Relaxed surfaces of Ba3GaAs3 (Pnma)

Miller indices refer to the conventional cell with roughly a = 13.4 Å, b = 20.0 Å, c = 6.8 Å. A slab's termination, or an adsorbate's site, needn't be the most stable one. Unless it was free, the lattice is the bulk crystal's, which may come from another functional.

A (010) slab (24 As, 24 Ba and 8 Ga atoms), relaxed in r2SCAN:
56
Lattice="6.8425 0 0 0 13.4416 0 0 0 32.8749" pbc="T T F"
Ba 5.429 0.115 7.965
Ba 2.033 3.225 7.971
Ba 4.835 6.836 7.965
Ba 1.389 9.946 7.971
As 5.458 3.51 8.262
As 1.426 6.566 8.251
As 4.806 10.231 8.262
As 1.995 13.287 8.251
Ga 0.034 5.048 9.718
Ga 3.387 11.769 9.718
Ba 1.169 0.277 11.433
Ba 4.67 3.094 11.417
As 1.38 3.662 11.392
Ba 2.252 6.998 11.433
Ba 5.593 9.815 11.417
As 2.041 10.383 11.392
As 5.579 6.402 11.45
As 4.685 13.123 11.45
Ga 0.089 4.993 13.122
Ga 3.333 11.714 13.122
As 5.531 3.489 14.589
As 1.514 6.483 14.599
As 4.733 10.21 14.589
As 1.908 13.204 14.599
Ba 5.306 0.141 14.924
Ba 2.127 3.154 14.938
Ba 4.958 6.862 14.924
Ba 1.294 9.875 14.938
Ba 5.548 3.567 17.937
Ba 4.716 10.287 17.937
Ba 1.885 6.58 17.951
Ba 1.536 13.301 17.951
As 4.935 0.238 18.276
As 2.109 3.232 18.286
As 5.329 6.959 18.276
As 1.312 9.952 18.286
Ga 3.51 1.728 19.753
Ga 6.754 8.449 19.753
As 2.157 0.318 21.425
Ba 4.59 6.444 21.442
As 1.264 7.039 21.425
Ba 5.674 13.164 21.442
As 4.802 3.059 21.483
Ba 1.249 3.627 21.458
As 5.462 9.78 21.483
Ba 2.172 10.348 21.458
Ga 3.455 1.673 23.157
Ga 6.808 8.393 23.157
As 4.848 0.155 24.624
As 2.037 3.211 24.613
As 5.416 6.875 24.624
As 1.385 9.932 24.613
Ba 5.454 3.496 24.904
Ba 2.007 6.605 24.91
Ba 4.81 10.217 24.904
Ba 1.414 13.326 24.91

A (210) slab (48 As, 48 Ba and 16 Ga atoms), relaxed in r2SCAN:
112
Lattice="6.8425 0 0 0 42.3408 0 0 0 27.9877" pbc="T T F"
Ba 2.068 9.877 8.147
Ba 1.095 20.408 8.073
Ba 1.354 31.047 8.147
Ba 2.327 41.578 8.073
As 4.532 20.38 8.32
As 5.732 41.55 8.32
As 5.491 9.853 8.394
As 4.773 31.023 8.394
Ba 5.154 17.263 8.914
Ba 5.11 38.433 8.914
Ba 4.853 6.715 8.959
Ba 5.411 27.886 8.959
As 1.728 17.51 9.533
As 1.693 38.681 9.533
As 1.427 6.947 9.576
As 1.995 28.118 9.576
Ga 3.181 19.566 10.243
Ga 0.241 40.736 10.243
Ba 1.906 3.627 10.307
Ga 6.822 9.014 10.317
Ba 1.141 14.184 10.275
Ba 1.516 24.797 10.307
Ga 3.442 30.184 10.317
Ba 2.28 35.355 10.275
As 4.524 14.541 10.501
As 5.739 35.711 10.501
As 5.423 4.003 10.582
As 4.841 25.174 10.582
As 1.759 0.332 11.042
As 1.663 21.502 11.042
As 1.468 10.922 11.138
As 1.953 32.092 11.138
Ba 5.163 0.824 11.215
Ba 5.101 21.994 11.215
Ba 4.823 11.407 11.304
Ba 5.441 32.577 11.304
Ga 3.125 16.411 11.435
Ga 0.296 37.581 11.435
Ga 0.011 5.87 11.5
Ga 3.411 27.04 11.5
As 4.416 18.453 12.125
As 5.848 39.623 12.125
As 5.575 7.895 12.169
As 4.689 29.065 12.169
Ba 2.325 8.061 12.638
Ba 0.894 18.667 12.626
Ba 1.096 29.231 12.638
Ba 2.527 39.838 12.626
As 1.457 4.947 13.347
As 1.681 15.502 13.284
As 1.964 26.117 13.347
As 1.74 36.673 13.284
Ba 5.161 15.261 13.729
Ba 5.102 36.431 13.729
Ba 4.832 4.685 13.793
Ba 5.431 25.856 13.793
Ba 1.411 1.715 14.194
Ba 2.01 22.886 14.194
Ba 1.681 12.311 14.258
Ba 1.74 33.481 14.258
As 4.878 1.454 14.641
As 5.385 22.624 14.641
As 5.161 12.069 14.704
As 5.102 33.239 14.704
Ba 4.517 19.511 15.349
Ba 5.746 40.681 15.349
Ba 5.948 8.904 15.362
Ba 4.315 30.074 15.362
As 1.268 19.677 15.819
As 2.153 40.847 15.819
As 2.427 9.119 15.863
As 0.995 30.289 15.863
Ga 3.432 0.531 16.488
Ga 6.832 21.701 16.488
Ga 3.718 11.16 16.553
Ga 6.546 32.331 16.553
Ba 2.02 16.165 16.684
Ba 1.401 37.335 16.684
Ba 1.742 5.577 16.772
As 5.374 16.649 16.849
Ba 1.68 26.747 16.772
As 4.889 37.82 16.849
As 5.18 6.069 16.946
As 5.084 27.24 16.946
As 2.002 2.397 17.405
As 1.419 23.568 17.405
As 2.318 13.031 17.487
As 1.103 34.201 17.487
Ba 5.327 2.774 17.681
Ga 3.662 8.005 17.745
Ba 5.701 13.387 17.712
Ga 0.021 18.558 17.671
Ba 4.937 23.944 17.681
Ga 6.602 29.176 17.745
Ba 4.562 34.557 17.712
Ga 3.401 39.728 17.671
As 5.416 20.624 18.411
As 4.848 41.794 18.411
As 5.115 10.061 18.454
As 5.149 31.231 18.454
Ba 1.989 20.856 19.029
Ba 1.432 42.026 19.029
Ba 1.689 10.309 19.074
Ba 1.732 31.479 19.074
As 1.352 17.718 19.594
As 2.07 38.889 19.594
As 2.311 7.191 19.667
As 1.11 28.362 19.667
Ba 4.775 17.694 19.84
Ba 5.489 38.865 19.84
Ba 5.748 7.163 19.915
Ba 4.516 28.334 19.915

A (100) slab (24 As, 24 Ba and 8 Ga atoms), relaxed in r2SCAN with the first 26 atoms held:
56
Lattice="6.8425 0 0 0 20.0753 0 0 0 29.2416" pbc="T T F"
Ba 5.724 5.019 12.635
As 4.61 15.056 12.594
As 1.882 11.876 12.677
As 1.882 18.237 12.677
Ba 1.548 1.51 12.762
Ba 1.548 8.528 12.762
As 4.961 1.838 13.139
As 4.961 8.199 13.139
Ba 5.295 11.548 13.054
Ba 5.295 18.565 13.054
As 2.233 5.019 13.222
Ba 1.118 15.056 13.182
Ga 3.535 3.313 14.621
Ga 3.535 6.724 14.621
As 4.826 5.019 15.978
Ba 4.691 15.056 16.023
As 2.109 1.856 16.126
As 2.109 8.182 16.126
Ba 2.128 11.538 16.061
Ba 2.128 18.575 16.061
As 5.53 11.894 16.411
As 5.53 18.219 16.411
Ba 5.549 1.5 16.476
Ba 1.27 5.019 16.513
Ba 5.549 8.537 16.476
As 1.404 15.056 16.559
Ga 6.711 3.296 8.836
As 5.483 5.111 9.144
Ba 5.395 14.963 9.224
As 1.216 1.567 9.322
Ba 1.405 11.481 9.395
Ba 1.21 18.295 9.412
As 1.513 8.333 9.596
Ba 2.215 5.382 9.698
Ba 4.958 8.591 9.717
As 4.731 18.147 9.713
As 4.794 11.89 9.764
As 1.963 15.049 9.839
Ba 4.461 1.233 9.93
Ga 3.302 13.339 11.221
Ga 3.322 16.716 11.214
Ga 0.151 13.381 17.864
Ga 0.099 16.767 17.908
Ba 2.137 8.725 19.335
As 5.624 15.022 19.3
Ba 4.472 4.559 19.399
As 1.621 11.903 19.354
As 1.546 18.202 19.36
Ba 1.59 1.417 19.579
As 5.027 1.593 19.65
Ba 4.959 18.551 19.741
Ba 5.134 11.778 19.776
Ba 2.2 15.088 19.897
As 1.211 5.005 19.986
As 5.364 8.456 19.97
Ga 6.689 6.708 20.406

A (011) slab (48 As, 48 Ba and 16 Ga atoms), relaxed in r2SCAN:
112
Lattice="13.4416 0 0 0 21.2094 0 0 0 27.9194" pbc="T T F"
Ba 9.681 3.182 7.795
Ba 10.481 13.787 7.795
As 6.506 3.026 8.081
As 0.215 13.63 8.081
As 10.205 6.112 8.336
As 9.958 16.716 8.336
Ba 6.751 6.431 8.654
Ba 13.411 17.035 8.654
Ba 0.074 6.362 8.777
Ba 6.647 16.967 8.777
Ga 5.573 0.984 8.851
Ga 1.148 11.589 8.851
As 3.364 5.894 9.059
As 3.356 16.499 9.059
Ba 10.178 9.233 9.212
Ba 9.984 19.838 9.212
As 0.11 9.542 9.497
As 6.61 20.147 9.497
Ga 4.82 4.003 9.661
Ga 1.901 14.607 9.661
As 6.83 9.546 9.833
As 13.333 20.151 9.833
Ba 0.565 2.145 10.149
Ba 3.426 9.08 10.061
Ba 6.156 12.75 10.149
Ba 3.295 19.685 10.061
As 3.849 1.82 10.437
As 2.872 12.425 10.437
As 10.572 1.948 10.732
As 9.59 12.552 10.732
Ba 7.246 1.914 11.468
Ba 9.857 5.495 11.495
Ba 12.916 12.519 11.468
Ba 10.306 16.1 11.495
Ga 8.321 10.515 11.579
Ga 11.841 21.12 11.579
As 6.448 5.017 11.658
As 0.273 15.622 11.658
As 13.294 4.96 11.847
As 6.869 15.565 11.847
Ba 3.204 5.22 12.293
Ba 3.517 15.825 12.293
As 9.91 8.72 12.489
As 10.252 19.325 12.489
Ga 11.803 3.114 12.637
Ga 8.359 13.719 12.637
Ba 13.27 8.238 12.737
Ba 6.892 18.843 12.737
Ba 6.559 8.102 12.947
Ba 0.162 18.707 12.947
As 13.243 1.118 13.357
As 3.179 8.416 13.399
As 6.919 11.722 13.357
As 3.542 19.02 13.399
Ba 3.289 1.03 13.556
Ba 3.432 11.635 13.556
Ba 10.01 0.745 14.364
Ba 10.153 11.349 14.364
As 10.263 3.964 14.52
As 9.9 14.569 14.52
As 6.522 0.657 14.563
As 0.199 11.262 14.563
Ba 6.882 4.277 14.973
Ba 13.28 14.882 14.973
Ba 0.171 4.142 15.182
Ba 6.55 14.746 15.182
Ga 1.638 9.266 15.282
Ga 5.083 19.87 15.282
As 3.531 3.66 15.431
As 3.19 14.264 15.431
Ba 10.238 7.159 15.626
Ba 9.924 17.764 15.626
As 0.148 7.419 16.072
As 6.573 18.024 16.072
Ga 5.12 1.864 16.341
As 6.994 7.362 16.261
Ga 1.601 12.469 16.341
As 13.169 17.967 16.261
Ba 3.585 6.885 16.424
Ba 3.136 17.489 16.424
Ba 6.195 10.465 16.451
Ba 0.526 21.07 16.451
As 2.869 10.432 17.188
As 3.852 21.037 17.188
As 9.593 10.56 17.482
As 10.57 21.164 17.482
Ba 12.877 10.235 17.771
Ba 7.286 20.839 17.771
Ba 10.016 3.3 17.858
Ba 10.146 13.904 17.858
As 6.612 2.833 18.086
As 0.109 13.438 18.086
Ga 8.621 8.377 18.259
Ga 11.541 18.981 18.259
As 13.331 2.837 18.423
As 6.831 13.442 18.423
Ba 3.264 3.146 18.707
Ba 3.457 13.751 18.707
As 10.077 6.485 18.861
As 10.085 17.09 18.861
Ga 12.293 0.79 19.068
Ba 13.368 6.018 19.142
Ga 7.869 11.395 19.068
Ba 6.794 16.622 19.142
Ba 6.69 5.949 19.265
Ba 0.03 16.554 19.265
As 3.237 6.268 19.583
As 3.484 16.872 19.583
As 6.935 9.354 19.838
As 13.227 19.958 19.838
Ba 3.76 9.198 20.124
Ba 2.961 19.802 20.124
